Relaxed surfaces of LiVNiO4 (P4122)

Miller indices refer to the conventional cell with roughly a = 5.8 Å, c = 8.2 Å. A slab's termination, or an adsorbate's site, needn't be the most stable one. Unless it was free, the lattice is the bulk crystal's, which may come from another functional.

A (100) slab (8 Li, 8 Ni, 32 O and 8 V atoms, net moment 16 μB), relaxed in r2SCAN+U:
56
Lattice="5.7898 0 0 0 8.2138 0 0 0 26.1396" pbc="T T F"
O 4.331 1.77 6.085
O 1.447 2.411 6.077
Li 4.406 3.59 6.202
O 2.953 4.293 7.348
V 1.457 3.238 7.424
O 0.006 4.254 7.388
V 4.313 0.91 7.463
O 2.875 8.076 7.465
O 5.681 8.094 7.498
Ni 2.902 6.196 7.683
Li 5.783 6.195 7.794
Ni 1.374 0.075 8.83
O 1.469 2.103 8.806
O 4.311 2.071 8.835
Ni 4.402 4.097 8.882
O 4.32 6.137 9.03
O 1.46 6.189 9.007
O 2.909 0.025 10.327
Ni 2.883 2.072 10.323
Li 5.782 2.069 10.325
O 2.872 4.117 10.32
O 0.049 4.179 10.345
O 5.736 8.177 10.347
V 1.461 5.131 10.409
V 4.321 7.231 10.413
Li 1.372 0.012 11.806
O 4.295 1.981 11.827
O 1.469 2.169 11.816
Li 4.399 4.116 11.833
O 1.479 6.09 11.814
O 4.304 6.277 11.822
V 4.314 1.024 13.233
V 1.455 3.123 13.227
O 2.903 0.011 13.321
O 5.725 0.071 13.295
O 0.041 4.07 13.292
O 2.866 4.131 13.311
Ni 2.891 6.179 13.316
Li 5.785 6.172 13.31
O 1.455 2.03 14.61
O 4.317 2.084 14.634
Ni 4.402 4.181 14.811
O 1.465 6.177 14.804
O 4.306 6.208 14.835
Ni 1.373 8.202 14.756
Li 5.781 2.085 15.849
Ni 2.873 2.085 15.955
O 0.094 3.988 16.144
O 5.77 0.147 16.25
O 2.899 3.966 16.173
V 1.464 5.016 16.177
V 4.319 7.342 16.217
O 2.823 0.183 16.292
Li 1.367 7.695 17.434
O 1.45 5.877 17.555
O 4.334 6.516 17.564

A (100) slab with H added as an adsorbate (1 H, 8 Li, 8 Ni, 32 O and 8 V atoms, net moment 15 μB), relaxed in r2SCAN+U with the first 17 atoms held:
57
Lattice="5.7898 0 0 0 8.2138 0 0 0 26.1396" pbc="T T F"
O 4.331 1.77 6.085
O 1.447 2.411 6.077
Li 4.406 3.59 6.202
O 2.953 4.293 7.348
V 1.457 3.238 7.424
O 0.006 4.254 7.388
V 4.313 0.91 7.463
O 2.875 8.076 7.465
O 5.681 8.094 7.498
Ni 2.902 6.196 7.683
Li 5.783 6.195 7.794
Ni 1.374 0.075 8.83
O 1.469 2.103 8.806
O 4.311 2.071 8.835
Ni 4.402 4.097 8.882
O 4.32 6.137 9.03
O 1.46 6.189 9.007
O 2.91 0.028 10.33
Ni 2.885 2.073 10.329
Li 5.778 2.071 10.333
O 2.872 4.115 10.317
O 5.738 8.181 10.346
O 0.046 4.176 10.351
V 1.461 5.126 10.405
V 4.324 7.233 10.41
Li 1.376 0.016 11.809
O 4.306 1.993 11.824
O 1.469 2.176 11.836
Li 4.41 4.116 11.837
O 1.482 6.088 11.805
O 4.315 6.278 11.819
V 4.323 1.026 13.227
V 1.465 3.127 13.247
O 2.908 0.02 13.312
O 5.737 0.076 13.298
O 0.054 4.079 13.343
O 2.882 4.133 13.299
Li 0.022 6.177 13.312
Ni 2.895 6.184 13.294
O 1.44 2.051 14.644
O 4.312 2.063 14.637
Ni 4.362 4.154 14.796
O 1.497 6.21 14.761
O 4.322 6.205 14.829
Ni 1.397 8.211 14.757
Li 5.76 2.039 15.86
Ni 2.869 2.07 15.991
O 2.918 3.923 16.159
V 1.535 5.133 16.228
V 4.351 7.314 16.213
O 0.006 0.122 16.269
O 2.863 0.145 16.317
O 5.749 3.937 16.343
H 5.191 4.348 17.025
O 4.395 6.398 17.519
Li 1.401 7.703 17.469
O 1.516 5.88 17.678

A (100) slab with H added as an adsorbate (1 H, 8 Li, 8 Ni, 32 O and 8 V atoms, net moment 15 μB), relaxed in r2SCAN+U with the first 17 atoms held:
57
Lattice="5.7898 0 0 0 8.2138 0 0 0 26.1396" pbc="T T F"
O 4.331 1.77 6.085
O 1.447 2.411 6.077
Li 4.406 3.59 6.202
O 2.953 4.293 7.348
V 1.457 3.238 7.424
O 0.006 4.254 7.388
V 4.313 0.91 7.463
O 2.875 8.076 7.465
O 5.681 8.094 7.498
Ni 2.902 6.196 7.683
Li 5.783 6.195 7.794
Ni 1.374 0.075 8.83
O 1.469 2.103 8.806
O 4.311 2.071 8.835
Ni 4.402 4.097 8.882
O 4.32 6.137 9.03
O 1.46 6.189 9.007
O 2.91 0.026 10.324
Ni 2.886 2.073 10.33
Li 5.781 2.066 10.347
O 2.87 4.119 10.326
O 0.049 4.179 10.343
O 5.738 8.177 10.348
V 1.459 5.131 10.409
V 4.321 7.236 10.407
Li 1.385 0.043 11.827
O 4.304 1.986 11.822
O 1.483 2.154 11.828
Li 4.402 4.105 11.827
O 1.473 6.091 11.817
O 4.299 6.279 11.818
V 4.324 1.024 13.234
V 1.456 3.114 13.241
Li 5.764 6.193 13.243
O 2.89 0.005 13.338
O 5.742 0.061 13.316
O 0.041 4.087 13.284
Ni 2.885 6.187 13.287
O 2.877 4.152 13.359
O 1.464 2.093 14.634
O 4.336 2.071 14.609
Ni 4.407 4.117 14.717
Ni 1.399 0.036 14.756
O 4.296 6.18 14.8
O 1.437 6.171 14.853
Li 5.777 2.033 15.866
Ni 2.963 2.033 16.124
O 0.048 3.995 16.152
V 1.375 5.051 16.189
V 4.311 7.285 16.189
O 2.84 0.099 16.283
O 5.762 0.085 16.267
O 2.987 4.035 16.349
H 3.543 4.489 17.017
Li 1.396 7.723 17.408
O 4.26 6.332 17.484
O 1.344 5.879 17.576

A (100) slab with H added as an adsorbate (1 H, 8 Li, 8 Ni, 32 O and 8 V atoms, net moment 15 μB), relaxed in r2SCAN+U with the first 17 atoms held:
57
Lattice="5.7898 0 0 0 8.2138 0 0 0 26.1396" pbc="T T F"
O 4.331 1.77 6.085
O 1.447 2.411 6.077
Li 4.406 3.59 6.202
O 2.953 4.293 7.348
V 1.457 3.238 7.424
O 0.006 4.254 7.388
V 4.313 0.91 7.463
O 2.875 8.076 7.465
O 5.681 8.094 7.498
Ni 2.902 6.196 7.683
Li 5.783 6.195 7.794
Ni 1.374 0.075 8.83
O 1.469 2.103 8.806
O 4.311 2.071 8.835
Ni 4.402 4.097 8.882
O 4.32 6.137 9.03
O 1.46 6.189 9.007
O 2.911 0.022 10.325
Ni 2.888 2.071 10.323
Li 5.774 2.064 10.334
O 2.867 4.119 10.317
O 0.051 4.181 10.344
V 1.46 5.133 10.409
V 4.321 7.227 10.416
O 5.737 8.169 10.352
Li 1.383 0.025 11.839
O 4.307 2.005 11.802
O 1.473 2.17 11.82
Li 4.404 4.107 11.825
O 1.478 6.086 11.824
O 4.3 6.262 11.823
V 4.324 1.027 13.207
V 1.462 3.121 13.228
O 2.932 0.01 13.292
O 5.718 0.058 13.297
O 0.05 4.079 13.298
O 2.881 4.127 13.321
Ni 2.883 6.179 13.308
Li 5.784 6.19 13.272
O 1.434 2.034 14.609
O 4.337 2.085 14.659
Ni 4.431 4.143 14.782
O 4.294 6.185 14.832
Ni 1.333 8.18 14.774
O 1.475 6.126 14.859
Li 5.787 2.044 15.848
Ni 2.868 2.084 15.915
O 2.857 0.19 16.196
O 0.104 4.003 16.198
O 2.918 3.968 16.169
V 1.494 5 16.205
V 4.214 7.341 16.166
O 5.667 0.02 16.332
O 1.615 5.869 17.63
O 4.304 6.515 17.782
Li 0.32 7.104 17.949
H 3.44 6.096 17.985

A (100) slab with H added as an adsorbate (1 H, 8 Li, 8 Ni, 32 O and 8 V atoms, net moment 15 μB), relaxed in r2SCAN+U with the first 17 atoms held:
57
Lattice="5.7898 0 0 0 8.2138 0 0 0 26.1396" pbc="T T F"
O 4.331 1.77 6.085
O 1.447 2.411 6.077
Li 4.406 3.59 6.202
O 2.953 4.293 7.348
V 1.457 3.238 7.424
O 0.006 4.254 7.388
V 4.313 0.91 7.463
O 2.875 8.076 7.465
O 5.681 8.094 7.498
Ni 2.902 6.196 7.683
Li 5.783 6.195 7.794
Ni 1.374 0.075 8.83
O 1.469 2.103 8.806
O 4.311 2.071 8.835
Ni 4.402 4.097 8.882
O 4.32 6.137 9.03
O 1.46 6.189 9.007
O 2.91 0.025 10.325
Ni 2.886 2.071 10.328
Li 5.779 2.065 10.345
O 2.868 4.119 10.319
O 0.049 4.182 10.346
O 5.738 8.175 10.347
V 1.46 5.132 10.41
V 4.322 7.234 10.408
Li 1.384 0.033 11.823
O 4.303 1.982 11.819
O 1.471 2.165 11.815
Li 4.398 4.09 11.841
O 1.479 6.086 11.825
O 4.304 6.276 11.819
V 4.332 1.022 13.232
V 1.45 3.123 13.228
Li 5.768 6.182 13.235
O 5.747 0.047 13.314
O 0.032 4.089 13.304
O 2.881 4.148 13.33
Ni 2.901 6.181 13.295
O 2.896 8.208 13.335
O 1.452 2.064 14.596
O 4.335 2.068 14.602
Ni 1.417 0.033 14.729
Ni 4.36 4.133 14.76
O 4.316 6.191 14.834
O 1.491 6.141 14.889
Li 5.782 2.038 15.837
Ni 2.864 2.08 16.089
O 0.083 4.013 16.112
O 0.019 0.103 16.241
O 2.833 4.016 16.216
V 1.435 4.994 16.19
V 4.35 7.324 16.195
O 2.882 0.128 16.271
Li 1.48 7.782 17.397
O 4.368 6.451 17.559
O 1.212 5.925 17.735
H 0.24 5.936 17.914

A (100) slab with H added as an adsorbate (1 H, 8 Li, 8 Ni, 32 O and 8 V atoms, net moment 15 μB), relaxed in r2SCAN+U with the first 17 atoms held:
57
Lattice="5.7898 0 0 0 8.2138 0 0 0 26.1396" pbc="T T F"
O 4.331 1.77 6.085
O 1.447 2.411 6.077
Li 4.406 3.59 6.202
O 2.953 4.293 7.348
V 1.457 3.238 7.424
O 0.006 4.254 7.388
V 4.313 0.91 7.463
O 2.875 8.076 7.465
O 5.681 8.094 7.498
Ni 2.902 6.196 7.683
Li 5.783 6.195 7.794
Ni 1.374 0.075 8.83
O 1.469 2.103 8.806
O 4.311 2.071 8.835
Ni 4.402 4.097 8.882
O 4.32 6.137 9.03
O 1.46 6.189 9.007
O 2.907 0.024 10.33
Ni 2.886 2.07 10.324
Li 5.781 2.065 10.332
O 2.871 4.117 10.32
O 0.051 4.178 10.345
O 5.737 8.177 10.348
V 1.462 5.132 10.409
V 4.321 7.232 10.411
Li 1.378 0.018 11.821
O 4.3 1.977 11.824
O 1.476 2.155 11.818
Li 4.404 4.117 11.827
O 1.48 6.09 11.816
O 4.306 6.276 11.817
V 4.321 1.028 13.236
V 1.466 3.116 13.224
O 2.918 0.012 13.347
O 5.727 0.069 13.307
O 0.056 4.072 13.282
O 2.879 4.119 13.305
Ni 2.896 6.169 13.31
Li 5.788 6.174 13.293
O 1.445 2.049 14.621
O 4.332 2.095 14.64
Ni 4.455 4.16 14.789
O 1.486 6.163 14.829
O 4.318 6.158 14.784
Ni 1.336 8.201 14.82
Li 5.781 2.035 15.889
Ni 2.874 2.118 15.952
V 4.183 7.365 16.095
O 2.797 0.243 16.237
O 0.13 4.009 16.187
O 2.946 3.997 16.172
V 1.509 5.022 16.192
O 5.719 0.101 16.264
O 1.612 5.891 17.59
O 4.425 6.619 17.76
Li 0.408 7.27 17.814
H 3.694 6.041 18.015

A (100) slab (8 Li, 8 Ni, 32 O and 8 V atoms, net moment 16 μB), relaxed in r2SCAN+U with the first 17 atoms held:
56
Lattice="5.7898 0 0 0 8.2138 0 0 0 26.1396" pbc="T T F"
O 4.331 1.77 6.085
O 1.447 2.411 6.077
Li 4.406 3.59 6.202
O 2.953 4.293 7.348
V 1.457 3.238 7.424
O 0.006 4.254 7.388
V 4.313 0.91 7.463
O 2.875 8.076 7.465
O 5.681 8.094 7.498
Ni 2.902 6.196 7.683
Li 5.783 6.195 7.794
Ni 1.374 0.075 8.83
O 1.469 2.103 8.806
O 4.311 2.071 8.835
Ni 4.402 4.097 8.882
O 4.32 6.137 9.03
O 1.46 6.189 9.007
O 2.908 0.024 10.327
Ni 2.886 2.071 10.324
Li 5.78 2.067 10.331
O 2.872 4.117 10.319
O 0.049 4.179 10.345
O 5.736 8.176 10.348
V 1.462 5.13 10.408
V 4.321 7.231 10.413
Li 1.377 0.018 11.815
O 4.302 1.978 11.822
O 1.474 2.17 11.818
Li 4.402 4.117 11.832
O 1.479 6.09 11.813
O 4.306 6.277 11.824
V 4.319 1.025 13.232
V 1.459 3.123 13.227
O 2.908 0.014 13.321
O 5.728 0.07 13.304
O 0.047 4.075 13.289
O 2.872 4.131 13.309
Li 0.002 6.178 13.297
Ni 2.888 6.18 13.311
O 1.455 2.034 14.612
O 4.326 2.098 14.625
Ni 4.417 4.181 14.803
O 1.466 6.173 14.801
O 4.292 6.203 14.84
Ni 1.373 8.193 14.789
Li 5.789 2.094 15.846
Ni 2.883 2.09 15.947
O 5.719 0.143 16.226
O 2.842 0.198 16.229
O 0.11 4.006 16.15
O 2.916 3.971 16.17
V 1.489 5.023 16.178
V 4.275 7.36 16.193
O 1.511 5.883 17.561
O 4.42 6.604 17.613
Li 0.434 7.314 17.837
